Relaxed structures: Fm-3m Pt(111) on C2/m As2Te3(100)

12 cells of Pt(111) on 2 of As2Te3(100), with [01-1] along [010]; the film is strained by +4.0% and −3.6% in the plane and −0.2% along its normal. The learned potential PET-MAD placed the film on the substrate, for up to three pairs of terminations. DFT then relaxed up to 6 Å on each side of the interface, with the rest of the substrate held and the rest of the film rigid, and the same atoms of each slab alone.

The strained slab of Fm-3m Pt(111) alone (Pt72), relaxed in r2SCAN+rVV10:
72
Lattice="8.0433 0 0 0 10.0225 0 0 0 25.6" pbc="T T F"
Pt 2.502 0.325 7.192
Pt 5.183 0.324 7.192
Pt 7.864 0.325 7.192
Pt 1.161 2.831 7.192
Pt 3.842 2.83 7.192
Pt 6.524 2.83 7.192
Pt 2.502 5.336 7.192
Pt 5.183 5.336 7.192
Pt 7.864 5.336 7.191
Pt 1.161 7.842 7.192
Pt 3.842 7.841 7.192
Pt 6.524 7.841 7.191
Pt 1.161 1.287 9.466
Pt 3.842 1.287 9.466
Pt 6.523 1.287 9.466
Pt 2.502 3.792 9.466
Pt 5.183 3.793 9.466
Pt 7.864 3.793 9.466
Pt 1.161 6.298 9.466
Pt 3.842 6.298 9.466
Pt 6.523 6.299 9.466
Pt 2.501 8.803 9.466
Pt 5.183 8.804 9.466
Pt 7.864 8.804 9.466
Pt 2.501 2.201 11.694
Pt 5.182 2.201 11.694
Pt 7.863 2.202 11.694
Pt 1.16 4.707 11.694
Pt 3.841 4.707 11.694
Pt 6.523 4.707 11.694
Pt 2.501 7.213 11.694
Pt 5.182 7.213 11.694
Pt 7.863 7.213 11.694
Pt 1.16 9.718 11.694
Pt 3.841 9.718 11.694
Pt 6.523 9.719 11.694
Pt 2.502 0.573 13.92
Pt 5.183 0.573 13.92
Pt 7.864 0.573 13.92
Pt 1.161 3.079 13.92
Pt 3.842 3.079 13.92
Pt 6.523 3.079 13.92
Pt 2.502 5.585 13.92
Pt 5.183 5.585 13.92
Pt 7.864 5.585 13.92
Pt 1.161 8.09 13.92
Pt 3.842 8.09 13.92
Pt 6.523 8.09 13.92
Pt 1.164 1.427 16.16
Pt 3.845 1.427 16.16
Pt 6.526 1.427 16.16
Pt 2.505 3.932 16.16
Pt 5.186 3.932 16.16
Pt 7.867 3.932 16.16
Pt 1.164 6.438 16.16
Pt 3.845 6.438 16.16
Pt 6.526 6.438 16.16
Pt 2.505 8.944 16.16
Pt 5.186 8.944 16.16
Pt 7.867 8.944 16.16
Pt 2.508 2.272 18.441
Pt 5.189 2.272 18.441
Pt 7.87 2.272 18.441
Pt 1.167 4.777 18.441
Pt 3.848 4.777 18.441
Pt 6.529 4.777 18.441
Pt 2.508 7.283 18.441
Pt 5.189 7.283 18.441
Pt 7.87 7.283 18.441
Pt 1.167 9.789 18.441
Pt 3.848 9.789 18.441
Pt 6.529 9.789 18.441
